Relaxed structures from a DFT study of a vacancy of Mo in free-standing monolayer MoS2 (2H) under 2% biaxial tension

They can include metastable forms and reference structures, such as a clean host or a free molecule. Learned potentials proposed many of the starting structures, and made any amorphous part.

A slab (Mo35S72, charge +1, net moment 1 μB), relaxed in HSE06:
107
Lattice="19.28 0 0 -9.64 16.697 0 0 0 19" pbc="T T F"
S 3.315 1.913 7.94
S -1.636 4.714 7.938
S 1.647 4.687 7.949
S -6.374 12.924 7.938
S -4.756 15.779 7.949
S 6.475 1.86 7.974
S 9.645 1.856 7.967
S 12.821 1.858 7.968
S 16.005 1.856 7.97
S 8.046 4.646 7.968
S 11.241 4.642 7.97
S 4.849 4.677 7.974
S 14.439 4.657 7.973
S -3.222 7.445 7.963
S 0.002 7.423 7.978
S 3.217 7.446 7.96
S 6.429 7.424 7.967
S 9.64 7.415 7.969
S 12.849 7.42 7.968
S -4.803 10.184 7.963
S -1.608 10.202 7.966
S 1.594 10.2 7.966
S 4.795 10.184 7.963
S 8.018 10.174 7.968
S 11.252 10.178 7.974
S 6.352 12.92 7.952
S 9.609 12.934 7.97
S -3.209 12.986 7.979
S -0.008 12.977 7.966
S 3.18 12.967 7.967
S 4.73 15.739 7.952
S -1.581 15.76 7.96
S 1.58 15.759 7.964
S 7.937 15.706 8.119
S -0.016 1.689 8.473
S -8.184 15.842 8.472
Mo 3.409 0.1 9.5
Mo 4.879 2.817 9.499
Mo 8.059 2.793 9.5
Mo 11.236 2.785 9.5
Mo 14.417 2.794 9.5
Mo 1.79 2.901 9.5
Mo 17.523 2.96 9.501
Mo -3.234 5.609 9.5
Mo 0.005 5.561 9.499
Mo 3.229 5.618 9.5
Mo 6.447 5.582 9.5
Mo 9.642 5.568 9.5
Mo 12.842 5.574 9.5
Mo -4.821 8.348 9.5
Mo 4.815 8.348 9.499
Mo 8.03 8.338 9.5
Mo 11.247 8.336 9.5
Mo -1.613 8.356 9.5
Mo 1.611 8.355 9.499
Mo -6.396 11.093 9.5
Mo -3.209 11.121 9.5
Mo -0.007 11.127 9.499
Mo 3.195 11.117 9.499
Mo 6.393 11.088 9.499
Mo 9.625 11.091 9.5
Mo 11.323 13.696 9.5
Mo 7.927 13.786 9.499
Mo -4.82 13.921 9.499
Mo -1.597 13.914 9.5
Mo 1.587 13.905 9.499
Mo 4.775 13.888 9.499
Mo -3.159 16.684 9.5
Mo -0.001 16.693 9.5
Mo 3.163 16.691 9.499
Mo 6.263 16.673 9.499
S -0.015 1.689 10.525
S -8.186 15.844 10.522
S 7.939 15.707 10.876
S 6.475 1.86 11.025
S 9.645 1.856 11.032
S 12.821 1.858 11.032
S 16.004 1.855 11.03
S 8.046 4.646 11.032
S 11.241 4.641 11.03
S 4.849 4.677 11.025
S 14.439 4.657 11.027
S -3.222 7.445 11.036
S 0.002 7.423 11.021
S 3.217 7.446 11.039
S 6.429 7.424 11.032
S 9.639 7.415 11.03
S 12.849 7.42 11.032
S -4.802 10.184 11.037
S -1.607 10.203 11.033
S 1.594 10.2 11.033
S 4.795 10.184 11.035
S 8.018 10.174 11.031
S 11.252 10.179 11.026
S 6.353 12.92 11.045
S 9.608 12.934 11.028
S -3.209 12.987 11.02
S -0.008 12.977 11.033
S 3.18 12.967 11.032
S 4.73 15.739 11.046
S -4.756 15.779 11.05
S -1.581 15.76 11.039
S 1.58 15.759 11.035
S 3.315 1.913 11.059
S -1.635 4.715 11.062
S 1.647 4.687 11.05
S -6.374 12.924 11.062

A slab (Mo35S72, charge +2), relaxed in rev-vdW-DF2:
107
Lattice="19.4005 0 0 -9.7003 16.8013 0 0 0 19" pbc="T T F"
S 9.711 1.875 7.947
S 12.943 1.878 7.937
S 11.327 4.667 7.949
S 9.706 7.452 7.946
S -4.837 10.243 7.943
S 4.829 10.247 7.942
S 8.068 10.235 7.932
S 11.325 10.233 7.939
S 1.599 10.27 7.949
S -6.433 13.029 7.919
S 6.386 12.982 7.916
S 9.706 13.029 7.889
S -0.016 13.069 7.944
S 3.196 13.05 7.927
S 7.983 15.746 7.934
S -1.605 15.875 7.949
S 1.598 15.867 7.931
S 4.81 15.851 7.922
S 3.232 1.901 8.007
S 6.48 1.884 7.976
S 16.195 1.854 7.966
S -0.034 1.981 8.025
S -1.624 4.742 7.973
S 1.612 4.696 7.989
S 4.866 4.676 7.964
S 8.095 4.666 7.955
S 14.562 4.666 7.962
S 12.944 7.449 7.951
S -3.232 7.471 7.963
S -0.005 7.489 7.96
S 3.231 7.483 7.955
S 6.469 7.46 7.951
S -1.624 10.269 7.953
S -3.239 13.074 7.962
S -4.81 15.883 7.953
S -8.319 16.043 8.453
Mo 8.002 13.958 9.395
Mo 6.5 0.008 9.515
Mo 9.705 0.004 9.494
Mo 12.909 0.002 9.474
Mo 3.392 0.056 9.53
Mo 4.856 2.821 9.533
Mo 8.107 2.805 9.508
Mo 11.329 2.802 9.495
Mo 14.562 2.795 9.5
Mo -1.597 2.877 9.49
Mo -3.246 5.622 9.526
Mo 3.264 5.635 9.509
Mo 6.481 5.607 9.507
Mo 9.711 5.596 9.5
Mo 12.94 5.591 9.506
Mo 0.002 5.651 9.529
Mo -1.621 8.414 9.513
Mo 1.613 8.418 9.508
Mo 4.848 8.403 9.5
Mo 8.086 8.388 9.494
Mo 11.326 8.38 9.493
Mo 14.55 8.396 9.506
Mo -3.239 11.198 9.5
Mo -0.013 11.209 9.5
Mo 3.218 11.198 9.492
Mo 6.453 11.159 9.492
Mo 9.687 11.187 9.467
Mo 12.945 11.17 9.485
Mo 11.349 13.838 9.47
Mo -4.873 14.016 9.5
Mo -1.615 14.009 9.5
Mo 1.604 14.001 9.487
Mo 4.808 13.976 9.471
Mo 6.411 16.747 9.511
Mo 1.614 2.895 9.605
S -8.353 15.988 10.546
S 9.723 1.869 11.05
S 12.941 1.859 11.039
S 16.193 1.851 11.035
S 6.475 7.471 11.05
S 9.708 7.46 11.045
S 11.31 10.25 11.024
S 4.837 10.264 11.045
S 8.085 10.252 11.036
S -6.459 13.028 11.047
S -3.241 13.072 11.039
S -0.004 13.075 11.047
S 3.213 13.063 11.04
S 6.441 13.059 11.011
S 9.672 13.054 10.993
S 4.782 15.839 11.027
S 7.968 15.842 10.976
S 1.615 15.867 11.037
S 3.271 1.883 11.111
S 6.501 1.879 11.062
S 0.057 2.017 11.068
S -1.621 4.712 11.078
S 4.872 4.699 11.069
S 8.101 4.672 11.054
S 11.323 4.661 11.052
S 14.547 4.655 11.064
S 1.652 4.782 11.085
S -3.241 7.486 11.069
S -0.002 7.51 11.073
S 3.241 7.498 11.058
S 12.934 7.456 11.053
S -4.849 10.256 11.051
S -1.625 10.283 11.055
S 1.607 10.283 11.051
S -4.798 15.86 11.081
S -1.588 15.87 11.057

A slab (Mo35S72, charge +1, net moment 1 μB), relaxed in rev-vdW-DF2:
107
Lattice="19.4005 0 0 -9.7003 16.8013 0 0 0 19" pbc="T T F"
S 3.26 1.897 7.948
S 12.941 1.867 7.95
S 1.635 4.739 7.946
S 14.555 4.662 7.95
S -3.234 7.478 7.949
S -0.002 7.498 7.945
S 3.235 7.491 7.947
S 8.072 10.242 7.95
S -4.841 10.252 7.947
S -1.623 10.277 7.95
S 1.604 10.276 7.95
S 4.831 10.255 7.946
S -6.45 13.034 7.929
S 6.414 13.017 7.944
S 9.688 13.031 7.946
S -0.011 13.07 7.949
S 3.207 13.055 7.945
S 4.805 15.844 7.949
S -4.812 15.872 7.93
S -1.598 15.869 7.947
S 1.608 15.865 7.949
S 6.49 1.876 7.959
S 9.714 1.87 7.95
S 16.189 1.856 7.962
S 0.022 1.979 8.004
S -1.618 4.72 7.951
S 4.867 4.691 7.95
S 8.096 4.669 7.951
S 11.325 4.663 7.951
S 6.47 7.466 7.951
S 9.706 7.457 7.951
S 12.939 7.455 7.95
S 11.322 10.244 7.958
S -3.245 13.076 7.963
S 7.997 15.794 8.002
S -8.362 16.03 8.465
Mo 9.705 0.002 9.501
Mo 12.913 0 9.5
Mo 3.389 0.063 9.501
Mo 4.865 2.825 9.501
Mo 8.104 2.805 9.501
Mo 11.328 2.799 9.5
Mo 14.561 2.795 9.5
Mo -1.602 2.866 9.5
Mo 1.634 2.89 9.501
Mo -3.243 5.62 9.501
Mo 0.007 5.647 9.501
Mo 3.256 5.64 9.501
Mo 6.48 5.606 9.5
Mo 9.71 5.596 9.5
Mo 12.941 5.592 9.5
Mo -4.848 8.397 9.501
Mo -1.619 8.415 9.501
Mo 1.614 8.417 9.501
Mo 4.848 8.403 9.5
Mo 8.086 8.388 9.5
Mo 11.324 8.382 9.5
Mo -6.449 11.178 9.5
Mo -3.239 11.198 9.501
Mo -0.011 11.208 9.501
Mo 3.219 11.197 9.5
Mo 6.445 11.163 9.5
Mo 9.687 11.177 9.5
Mo 11.342 13.837 9.498
Mo 8.016 13.942 9.499
Mo -4.877 14.018 9.501
Mo -1.616 14.009 9.501
Mo 1.604 13.998 9.501
Mo 4.814 13.973 9.5
Mo -3.203 16.799 9.501
Mo 6.418 16.757 9.499
S -8.362 16.029 10.533
S 6.49 1.876 11.043
S 16.189 1.855 11.037
S 0.022 1.98 10.997
S 11.325 4.663 11.05
S 6.47 7.467 11.05
S 8.072 10.242 11.05
S 11.322 10.244 11.042
S -3.246 13.076 11.039
S 4.805 15.844 11.05
S 7.999 15.795 10.994
S 3.26 1.897 11.053
S 9.714 1.87 11.051
S 12.941 1.867 11.051
S -1.618 4.72 11.051
S 1.635 4.739 11.056
S 4.867 4.691 11.051
S 8.096 4.669 11.05
S 14.555 4.662 11.051
S -3.234 7.478 11.052
S -0.001 7.498 11.056
S 3.236 7.491 11.054
S 9.706 7.457 11.05
S 12.938 7.455 11.051
S -4.841 10.253 11.055
S -1.623 10.277 11.052
S 1.604 10.276 11.052
S 4.832 10.255 11.054
S -6.451 13.035 11.07
S 6.415 13.018 11.055
S 9.688 13.031 11.051
S -0.01 13.07 11.052
S 3.208 13.055 11.055
S -4.812 15.872 11.071
S -1.598 15.869 11.055
S 1.609 15.865 11.052

A slab (Mo35S72), relaxed in rev-vdW-DF2:
107
Lattice="19.4005 0 0 -9.7003 16.8013 0 0 0 19" pbc="T T F"
S -3.231 7.479 7.948
S -0.002 7.501 7.944
S 3.235 7.495 7.947
S 8.073 10.24 7.949
S -4.845 10.258 7.945
S -1.628 10.28 7.947
S 1.599 10.276 7.948
S 4.826 10.25 7.944
S -6.465 13.049 7.931
S 6.408 13.002 7.948
S 9.681 13.031 7.946
S -0.018 13.07 7.947
S 3.202 13.052 7.942
S 7.971 15.746 7.95
S -4.833 15.877 7.934
S -1.607 15.869 7.947
S 1.607 15.86 7.948
S 16.224 1.834 7.972
S 3.255 1.9 7.951
S 6.488 1.872 7.961
S 9.72 1.865 7.952
S 12.958 1.858 7.951
S 0.05 2.026 7.952
S 14.57 4.649 7.951
S -1.61 4.716 7.958
S 1.644 4.749 7.952
S 4.868 4.688 7.953
S 8.101 4.663 7.952
S 11.335 4.656 7.951
S 12.945 7.45 7.95
S 6.472 7.463 7.953
S 9.711 7.452 7.95
S 11.324 10.245 7.957
S -3.255 13.08 7.961
S 4.81 15.837 7.956
S -8.412 16.059 8.47
Mo 3.357 0.069 9.504
Mo -1.555 2.848 9.502
Mo 4.866 2.824 9.503
Mo 8.107 2.8 9.501
Mo 11.34 2.792 9.5
Mo 14.583 2.781 9.5
Mo 1.629 2.889 9.502
Mo -3.236 5.621 9.5
Mo 3.26 5.649 9.503
Mo 6.484 5.602 9.501
Mo 9.717 5.59 9.499
Mo 12.952 5.584 9.499
Mo 0.011 5.656 9.501
Mo -4.846 8.399 9.498
Mo -1.619 8.419 9.499
Mo 1.612 8.42 9.5
Mo 4.846 8.402 9.5
Mo 8.09 8.385 9.499
Mo 11.328 8.38 9.498
Mo -6.452 11.186 9.498
Mo -3.244 11.202 9.498
Mo -0.016 11.209 9.498
Mo 3.213 11.194 9.498
Mo 6.438 11.153 9.498
Mo 9.688 11.174 9.497
Mo 8.012 13.945 9.498
Mo 11.319 13.858 9.498
Mo -4.886 14.021 9.499
Mo -1.624 14.009 9.499
Mo 1.599 13.993 9.498
Mo 4.807 13.963 9.498
Mo 6.457 16.724 9.5
Mo -3.213 16.795 9.501
Mo 0.003 16.798 9.499
Mo 3.214 16.792 9.499
S -8.415 16.059 10.53
S 16.223 1.833 11.029
S 6.49 1.871 11.043
S 9.721 1.865 11.048
S 12.958 1.858 11.048
S 0.048 2.025 11.05
S 14.569 4.65 11.048
S -1.611 4.717 11.044
S 8.102 4.664 11.049
S 11.335 4.657 11.047
S -3.232 7.48 11.05
S 6.473 7.464 11.047
S 9.712 7.453 11.047
S 12.945 7.451 11.046
S 8.074 10.241 11.047
S 11.323 10.245 11.038
S -1.628 10.281 11.049
S 1.599 10.278 11.049
S 6.409 13.003 11.048
S 9.68 13.031 11.05
S -3.254 13.079 11.036
S -0.017 13.07 11.049
S 7.97 15.745 11.047
S 4.81 15.836 11.041
S 1.607 15.859 11.05
S 3.254 1.901 11.055
S 1.643 4.749 11.052
S 4.869 4.689 11.052
S -0.003 7.503 11.055
S 3.235 7.497 11.055
S -4.845 10.258 11.051
S 4.826 10.252 11.053
S -6.466 13.048 11.066
S 3.202 13.052 11.053
S -4.832 15.874 11.069
S -1.605 15.867 11.053

A slab (Mo35S72, charge -1, net moment 1 μB), relaxed in rev-vdW-DF2:
107
Lattice="19.4005 0 0 -9.7003 16.8013 0 0 0 19" pbc="T T F"
S 3.253 1.912 7.945
S 1.646 4.756 7.949
S -0.002 7.507 7.946
S 3.234 7.499 7.946
S -4.847 10.263 7.948
S -1.628 10.283 7.949
S 1.597 10.279 7.949
S 4.822 10.251 7.946
S 3.198 13.049 7.946
S 6.403 12.997 7.949
S 9.67 13.029 7.946
S -6.47 13.055 7.936
S -0.019 13.07 7.949
S -4.841 15.877 7.936
S -1.611 15.867 7.948
S 16.249 1.819 7.981
S 6.487 1.87 7.96
S 9.722 1.863 7.954
S 12.968 1.855 7.955
S 0.053 2.038 7.956
S 14.578 4.643 7.955
S -1.605 4.725 7.957
S 4.868 4.689 7.953
S 8.103 4.663 7.954
S 11.34 4.654 7.955
S -3.231 7.483 7.951
S 6.472 7.464 7.955
S 9.713 7.453 7.954
S 12.948 7.45 7.954
S 8.073 10.241 7.953
S 11.325 10.249 7.96
S -3.252 13.079 7.961
S 7.96 15.736 7.955
S 4.805 15.829 7.957
S 1.604 15.858 7.95
S -8.423 16.063 8.469
Mo 3.342 0.076 9.499
Mo 4.869 2.825 9.5
Mo 8.107 2.798 9.5
Mo 11.345 2.788 9.501
Mo 14.597 2.774 9.501
Mo -1.533 2.862 9.503
Mo 1.653 2.903 9.5
Mo -3.23 5.625 9.501
Mo 6.484 5.603 9.501
Mo 9.72 5.589 9.501
Mo 12.958 5.582 9.501
Mo 0.014 5.663 9.501
Mo 3.259 5.656 9.501
Mo -4.845 8.403 9.501
Mo -1.619 8.424 9.501
Mo 1.612 8.425 9.501
Mo 4.844 8.404 9.501
Mo 8.09 8.384 9.501
Mo 11.33 8.382 9.501
Mo -6.451 11.191 9.5
Mo -3.243 11.205 9.5
Mo -0.017 11.211 9.5
Mo 3.21 11.193 9.501
Mo 6.431 11.151 9.501
Mo 9.688 11.172 9.5
Mo 8.011 13.918 9.5
Mo 11.308 13.869 9.5
Mo -4.879 14.018 9.5
Mo -1.625 14.008 9.5
Mo 1.595 13.992 9.501
Mo 4.803 13.957 9.501
Mo 6.454 16.698 9.502
Mo -3.217 16.793 9.5
Mo 0 16.796 9.5
Mo 3.213 16.787 9.501
S -8.425 16.065 10.526
S 16.248 1.82 11.023
S 6.487 1.869 11.04
S 9.722 1.863 11.047
S 12.968 1.854 11.047
S 0.052 2.039 11.048
S 14.578 4.644 11.047
S -1.605 4.726 11.046
S 4.868 4.689 11.048
S 8.102 4.663 11.047
S 11.34 4.654 11.047
S 6.472 7.464 11.047
S 9.713 7.453 11.047
S 12.948 7.451 11.047
S 8.074 10.241 11.048
S 11.325 10.249 11.041
S -3.252 13.079 11.04
S 7.959 15.736 11.048
S 4.804 15.828 11.046
S 3.253 1.911 11.055
S 1.646 4.756 11.052
S -3.231 7.483 11.051
S -0.002 7.507 11.056
S 3.234 7.5 11.056
S -4.847 10.263 11.053
S -1.629 10.283 11.051
S 1.597 10.279 11.052
S 4.822 10.251 11.056
S 3.197 13.049 11.056
S 6.404 12.998 11.052
S 9.671 13.03 11.054
S -6.469 13.056 11.064
S -0.02 13.07 11.051
S -4.842 15.877 11.063
S -1.611 15.867 11.052
S 1.604 15.858 11.051

A slab (Mo35S72, charge -2), relaxed in rev-vdW-DF2:
107
Lattice="19.4005 0 0 -9.7003 16.8013 0 0 0 19" pbc="T T F"
S 3.261 1.925 7.937
S 1.65 4.758 7.948
S -0.001 7.513 7.945
S 3.232 7.503 7.943
S 4.819 10.25 7.944
S -4.849 10.268 7.948
S -1.631 10.286 7.949
S 1.594 10.28 7.948
S 3.192 13.045 7.945
S 6.404 12.993 7.948
S 9.663 13.014 7.937
S -6.485 13.064 7.942
S -0.024 13.07 7.949
S -4.856 15.884 7.941
S -1.616 15.866 7.947
S 12.982 1.847 7.957
S 16.283 1.8 7.992
S 6.49 1.867 7.96
S 9.727 1.859 7.954
S 0.058 2.044 7.959
S 11.348 4.648 7.956
S 14.591 4.634 7.957
S -1.596 4.738 7.952
S 4.87 4.692 7.954
S 8.106 4.661 7.954
S 12.953 7.447 7.955
S -3.229 7.486 7.952
S 6.472 7.464 7.954
S 9.717 7.45 7.954
S 8.072 10.237 7.954
S 11.328 10.246 7.96
S -3.259 13.082 7.96
S 7.958 15.728 7.959
S 4.799 15.814 7.952
S 1.602 15.854 7.951
S -8.433 16.069 8.472
Mo 3.322 0.099 9.5
Mo 4.876 2.826 9.499
Mo 8.111 2.796 9.499
Mo 11.354 2.782 9.5
Mo 14.614 2.763 9.501
Mo -1.5 2.883 9.501
Mo 1.69 2.908 9.5
Mo -3.223 5.628 9.501
Mo 6.487 5.603 9.499
Mo 9.726 5.585 9.5
Mo 12.967 5.577 9.5
Mo 0.018 5.671 9.501
Mo 3.257 5.664 9.5
Mo -4.844 8.406 9.5
Mo -1.619 8.429 9.501
Mo 1.612 8.429 9.5
Mo 4.842 8.404 9.5
Mo 8.091 8.381 9.5
Mo 11.334 8.378 9.5
Mo 6.424 11.148 9.5
Mo -6.452 11.195 9.5
Mo -3.246 11.208 9.5
Mo -0.02 11.212 9.5
Mo 3.206 11.19 9.5
Mo 9.69 11.165 9.5
Mo 4.798 13.949 9.501
Mo 8.026 13.883 9.501
Mo 11.275 13.874 9.5
Mo -4.883 14.02 9.5
Mo -1.63 14.007 9.5
Mo 1.591 13.988 9.5
Mo 6.453 16.658 9.501
Mo -3.221 16.79 9.5
Mo -0.002 16.792 9.5
Mo 3.214 16.778 9.501
S -8.433 16.069 10.528
S 12.981 1.848 11.044
S 16.282 1.8 11.01
S 6.49 1.867 11.039
S 9.727 1.859 11.045
S 0.059 2.045 11.043
S 11.348 4.649 11.044
S 14.59 4.634 11.045
S 4.87 4.691 11.045
S 8.106 4.661 11.045
S 9.716 7.45 11.045
S 12.953 7.447 11.046
S -3.229 7.486 11.05
S 6.472 7.464 11.045
S 8.072 10.237 11.045
S 11.328 10.246 11.04
S -3.259 13.082 11.04
S 7.959 15.727 11.042
S 1.602 15.854 11.05
S 3.261 1.925 11.063
S -1.596 4.738 11.05
S 1.65 4.758 11.052
S -0.001 7.514 11.056
S 3.233 7.503 11.056
S 4.819 10.249 11.056
S -4.849 10.268 11.053
S -1.632 10.287 11.052
S 1.594 10.28 11.052
S 3.192 13.044 11.056
S 6.405 12.992 11.052
S 9.663 13.013 11.063
S -6.485 13.064 11.059
S -0.025 13.07 11.052
S 4.799 15.814 11.05
S -4.856 15.885 11.058
S -1.617 15.866 11.053
